Relaxed structures: amorphous B48Zn27Al25 oxide

A learned potential made each cell by melting and quenching, and DFT then relaxed it at 0 K.

A cell of the glass, with its volume free (Al10B20O56Zn11), relaxed in r2SCAN+rVV10:
97
Lattice="10.4062 0 0 0 10.4062 0 0 0 10.4062" pbc="T T T"
B 1.955 0.755 0.019
Al 7.463 9.463 0.121
O 5.778 1.691 0.232
O 8.448 0.426 0.33
Zn 4.347 9.147 0.366
B 0.395 3.669 0.457
O 9.774 2.801 0.57
B 6.26 3.095 0.615
O 0.386 6.201 0.769
O 4.973 3.743 0.962
O 2.297 1.542 1.115
Al 4.816 5.476 1.166
O 3.176 6.181 1.323
O 2.075 8.256 1.428
Zn 4.225 1.478 1.465
O 9.213 8.07 1.5
O 6.964 8.642 1.599
O 0.935 4.143 1.665
B 0.76 5.515 1.883
B 2.981 7.406 1.943
O 6.95 2.944 1.953
O 4.36 9.913 2.04
Zn 8.749 2.325 2.276
B 8.066 8.299 2.311
Zn 0.457 8.134 2.549
Zn 1.442 2.249 2.677
O 10.203 1.036 2.845
O 5.347 5.313 2.833
Al 5.631 3.537 3.035
O 3.81 7.789 3.016
O 0.913 6.149 3.081
B 4.177 9.174 3.164
O 4.464 2.183 3.259
O 8.221 8.213 3.661
O 9.194 3.513 3.891
B 0.071 0.341 3.972
O 0.429 9.415 4.004
O 1.226 3.465 4.147
Zn 4.652 6.301 4.285
O 4.296 9.705 4.38
Al 4.103 1.035 4.542
B 10.366 3.796 4.495
O 2.38 1.202 4.727
O 6.147 3.588 4.712
Zn 1.767 5.461 4.72
Zn 7.876 4.218 5.146
O 0.111 0.966 5.245
O 5.962 7.299 5.153
Al 7.638 7.587 5.159
B 1.349 1.521 5.546
O 8.498 6.07 5.498
O 10.383 4.668 5.631
O 3.31 5.915 5.628
B 9.855 5.968 5.683
O 0.336 6.956 5.807
Zn 0.569 8.849 5.805
O 5.084 1.32 6.002
Al 5.844 2.935 6.343
O 1.455 2.264 6.708
O 7.565 3.019 6.75
Zn 5.509 8.181 6.724
O 7.612 8.388 6.833
O 4.679 3.891 7.102
Al 3.866 5.353 7.201
B 4.708 0.703 7.267
O 4.619 9.654 7.383
O 3.201 0.919 7.498
B 2.447 2.073 7.615
O 1.607 8.955 7.595
O 9.728 8.992 7.563
B 8.381 3.036 7.875
O 4.904 6.655 7.873
B 8.431 8.566 7.902
O 5.521 1.349 8.269
O 8.94 1.913 8.343
B 0.453 8.58 8.259
Al 3.095 9.592 8.311
O 8.609 4.299 8.433
O 2.591 5.31 8.552
O 2.653 2.909 8.65
B 2.056 4.104 8.947
B 4.667 7.015 9.172
O 8.178 8.342 9.249
O 0.375 7.751 9.311
O 3.636 7.993 9.343
B 5.765 0.894 9.523
B 7.968 4.618 9.622
O 0.919 4.062 9.683
O 0.767 0.706 9.797
O 5.917 9.932 9.774
Al 9.561 1.386 9.866
O 2.999 10.395 9.897
O 7.023 3.694 10.013
Zn 1.991 6.808 10.052
O 5.297 6.525 10.248
O 8.296 5.754 10.275
Al 9.4 7.084 10.387

A cell of the glass, with its volume free (Al11B21O60Zn12), relaxed in r2SCAN+rVV10:
104
Lattice="10.6318 0 0 0 10.6318 0 0 0 10.6318" pbc="T T T"
O 7.674 7.188 0.063
B 0.314 8.307 0.205
Al 6.92 0.301 0.329
O 10.621 7.031 0.395
O 5.195 0.152 0.564
B 0.123 2.976 0.639
O 7.838 9.468 0.663
Zn 4.082 1.787 0.921
B 7.578 3.123 0.851
O 7.606 1.743 1.04
O 0.361 4.226 1.034
Zn 9.663 0.139 1.051
Zn 6.19 7.57 1.209
O 0.368 9.244 1.22
O 4.934 6.044 1.373
O 0.104 1.876 1.523
Zn 5.116 4.254 1.653
O 7.475 3.988 1.907
O 2.34 7.279 2.374
O 4.745 2.61 2.453
O 5.116 8.39 2.516
Al 4.054 7.003 2.559
B 0.042 2.175 2.944
Al 0.309 9.109 2.982
O 9.556 10.238 2.998
B 1.39 6.751 3.145
Zn 6.141 1.591 3.238
O 7.256 10.609 3.252
O 9.698 2.953 3.372
O 0.148 7.379 3.39
Al 8.233 3.835 3.512
O 0.998 1.659 3.737
O 1.541 9.944 3.841
B 8.499 10.594 3.818
O 1.474 5.605 3.92
Zn 5.849 9.329 3.96
O 4.827 0.318 4.149
O 4.197 6.207 4.121
B 1.738 0.587 4.184
O 8.756 5.389 4.303
O 7.121 2.884 4.452
O 6.494 5.729 4.616
Al 10.464 5.903 4.717
B 4.068 1.121 4.893
O 8.773 0.265 5.123
O 2.72 0.966 5.089
B 5.286 6.304 5.13
Al 2.941 5.673 5.282
B 7.7 5.743 5.257
O 5.559 7.754 5.423
O 4.61 2.215 5.56
Al 6.312 2.49 5.924
O 2.347 4.138 5.895
O 10.607 4.503 5.922
O 2.23 7.126 5.942
O 7.222 9.284 5.909
O 10.47 7.068 6.084
B 1.063 3.718 6.179
O 4.624 5.581 6.242
B 7.915 10.562 6.226
B 6.196 8.508 6.379
O 6.86 0.925 6.541
O 7.911 5.945 6.55
B 1.106 7.055 6.659
O 1.048 2.502 6.825
Zn 3.092 2.438 6.866
Zn 10.259 1.347 7.311
O 6.317 3.484 7.365
Zn 9.619 5.663 7.363
O 8.847 10.535 7.407
O 5.657 8.715 7.632
Al 5.143 4.761 7.707
Zn 5.584 0.09 7.796
O 3.861 0.798 7.849
O 9.175 2.874 8.01
O 1.075 6.657 7.989
O 3.769 3.76 8.308
O 1.054 0.292 8.54
O 3.307 7.219 8.535
Zn 7.372 2.445 8.623
O 5.774 6.007 8.796
B 2.22 6.498 8.812
Al 4.934 7.569 8.812
B 8.446 10.249 8.762
B 9.832 3.462 9.043
O 8.175 8.847 9.011
Al 2.703 0.597 9.108
O 7.218 0.478 9.185
O 9.934 4.851 9.156
B 0.218 10.114 9.238
O 9.609 0.049 9.627
B 3.836 3.183 9.552
O 0.519 8.846 9.572
O 2.079 5.624 9.837
Zn 7.235 5.491 9.908
O 2.902 2.174 9.971
O 10.426 2.642 9.979
O 7.608 3.648 10.213
B 7.937 8.479 10.291
O 5.14 8.593 10.26
O 3.178 10.012 10.266
O 4.868 3.39 10.401
Al 0.471 5.487 10.445
B 4.449 9.738 10.598

A cell of the glass, with its volume free (Al11B21O60Zn12), relaxed in r2SCAN+rVV10:
104
Lattice="10.4184 0 0 0 10.4184 0 0 0 10.4184" pbc="T T T"
B 1.108 9.836 0.018
B 2.568 7.7 0.093
O 4.062 8.019 0.411
Al 5.17 2.867 0.545
O 6.523 6.311 0.493
B 9.158 10.348 0.597
O 10.344 9.542 0.746
B 4.584 9.341 0.774
B 0.513 3.173 0.883
Zn 10.361 7.483 0.958
O 3.57 2.238 1.146
Zn 8.638 4.802 1.128
O 4.793 4.484 1.245
O 1.877 7.312 1.346
O 9.636 3.148 1.376
O 8.106 10.172 1.387
O 1.27 2.443 1.825
O 5.431 9.369 1.804
O 6.274 1.954 1.899
O 9.104 6.519 2.01
B 2.686 2.679 2.125
Al 6.088 5.668 2.095
Al 6.629 0.16 2.247
B 3.92 4.764 2.285
O 7.161 4.189 2.393
B 7.195 2.817 2.543
O 2.835 4.035 2.6
B 2.128 7.943 2.616
O 2.273 9.314 2.586
Al 10.009 2.33 3.012
O 4.462 5.812 3.027
B 8.324 7.153 2.965
O 6.98 6.89 3.109
O 8.185 2.192 3.291
O 2.892 1.695 3.444
Al 1.849 0.21 3.627
O 0.19 0.803 3.671
O 2.126 7.138 3.67
O 8.936 8.126 3.728
O 0.099 3.761 3.942
O 6.574 10.253 3.959
O 4.732 3.022 4.185
Zn 5.955 8.421 4.31
B 3.543 2.377 4.485
B 9.849 4.671 4.507
Al 3.369 6.52 4.744
Zn 7.668 1.015 4.923
B 5.065 4.18 4.869
O 9.172 5.577 5.012
B 8.473 8.571 4.953
O 4.362 7.911 5.109
O 6.36 4.352 5.249
O 1.743 10.175 5.348
O 4.061 4.983 5.367
O 8.951 9.764 5.435
Al 0.023 0.242 5.586
O 7.478 7.911 5.64
O 3.048 2.41 5.734
O 9.778 1.841 5.877
Zn 7.657 6.089 6.133
O 7.62 2.525 6.231
O 2.292 6.746 6.302
Zn 2.966 8.694 6.251
B 6.724 3.673 6.527
B 8.898 2.328 6.771
B 1.013 6.512 6.832
O 0.144 7.585 6.813
Zn 2.397 1.03 6.942
Zn 3.63 3.883 6.915
O 5.477 3.149 7.202
O 7.348 4.645 7.33
O 0.624 5.297 7.366
O 3.528 10.047 7.466
O 0.217 10.315 7.558
Al 9.935 8.72 7.933
O 1.396 2.365 8.011
O 9.173 2.431 8.101
B 5.445 2.232 8.248
O 8.266 9.252 8.173
O 6.285 1.159 8.269
O 7.838 6.938 8.448
Al 1.199 4.08 8.488
O 2.901 4.603 8.472
B 7.418 8.288 8.469
Zn 5.104 10.04 8.454
Al 0.098 1.297 8.693
O 4.732 6.022 8.862
O 6.131 8.457 8.935
B 3.396 5.777 8.982
O 4.492 2.435 9.228
Zn 6.929 4.95 9.186
B 8.984 6.561 9.207
Zn 7.738 1.907 9.408
O 9.928 7.54 9.421
O 2.511 6.607 9.603
O 8.954 5.336 9.732
Zn 3.066 1.278 9.922
Al 5.408 7.189 9.949
O 1.273 0.699 9.997
O 9.213 0.832 9.988
O 1.956 8.896 10
O 6.724 3.316 10.156
O 0.908 3.762 10.189
O 4.423 10.348 10.325

A cell of the glass, with its volume free (Al10B20O57Zn12), relaxed in r2SCAN+rVV10:
99
Lattice="10.2255 0 0 0 10.2255 0 0 0 10.2255" pbc="T T T"
O 0.538 5.297 0.057
Al 8.953 9.701 0.097
O 2.876 4.636 0.176
O 8.086 6.012 0.353
B 5.682 2.219 0.474
O 4.185 8.837 0.495
O 9.296 3.469 0.688
O 5.566 3.582 0.661
O 7.553 9.188 0.963
B 9.194 2.103 1.135
O 4.597 6.642 1.119
O 0.172 9.527 1.081
Al 9.55 5.118 1.52
B 4.658 8.012 1.452
O 5.428 1.369 1.562
O 0.275 1.599 1.703
Zn 7.815 7.468 1.664
B 0.752 0.256 1.835
Zn 4.074 4.638 1.852
Zn 7.009 3.699 2.042
O 9.639 6.86 2.125
O 8.15 1.979 2.249
Zn 7.212 0.21 2.346
O 3.452 2.54 2.291
B 4.348 1.543 2.49
O 0.823 4.617 2.56
O 5.214 8.478 2.611
O 1.761 0.053 2.716
Zn 1.585 2.726 2.71
O 8.41 4.636 2.943
O 5.548 4.209 3.344
O 6.88 6.92 3.261
B 10.072 7.309 3.326
B 1.468 5.5 3.355
B 5.67 7.48 3.447
O 4.369 0.673 3.564
O 2.793 5.104 3.637
Zn 8.989 2.996 3.929
O 0.965 6.667 3.865
O 9.428 8.339 3.954
O 7.333 9.525 4.111
Al 2.816 10.135 4.091
O 0.533 2.445 4.388
Zn 7.215 5.42 4.436
O 4.851 6.972 4.397
B 5.178 3.591 4.512
B 8.365 8.797 4.738
B 3.394 5.183 4.919
O 3.163 8.628 4.868
Zn 5.922 0.315 4.987
O 5.922 2.486 4.952
B 3.66 7.403 4.99
O 2.171 0.977 5.306
B 0.934 1.478 5.26
O 4.159 4.107 5.266
O 7.949 1.383 5.495
O 7.966 3.698 5.542
O 3.116 6.298 5.664
B 7.104 2.568 5.833
O 8.386 8.598 6.076
O 0.017 0.949 6.204
O 6.619 5.656 6.267
B 8.872 1.003 6.431
O 5.566 8.363 6.624
O 5.116 0.424 6.79
O 9.094 5.861 7.055
O 6.686 2.582 7.234
Al 7.819 4.568 7.17
B 4.872 9.338 7.204
B 0.243 5.892 7.418
Al 6.017 6.853 7.361
O 0.565 7.237 7.474
Al 8.983 7.761 7.504
O 8.576 0.789 7.732
O 0.9 4.809 7.843
Al 5.09 1.878 7.921
O 4.265 3.415 8.026
O 3.925 9.061 8.196
Zn 0.394 0.806 8.317
O 8.805 3.452 8.262
O 4.748 6.494 8.512
O 7.442 7.237 8.509
Al 7.842 2.054 8.728
B 3.13 10.144 8.692
O 6.943 4.987 8.768
O 3.699 1.119 8.857
Zn 2.685 2.998 8.893
O 9.446 8.874 8.877
O 1.825 9.862 8.852
O 0.977 2.416 9.141
Al 0.019 3.872 9.187
Zn 5.008 4.694 9.174
Zn 1.01 8.146 9.185
B 7.519 6.085 9.354
O 6.197 1.755 9.501
Al 3.923 7.451 9.667
O 2.25 6.894 9.907
O 8.759 1.276 10.192
B 1.897 5.584 10.193
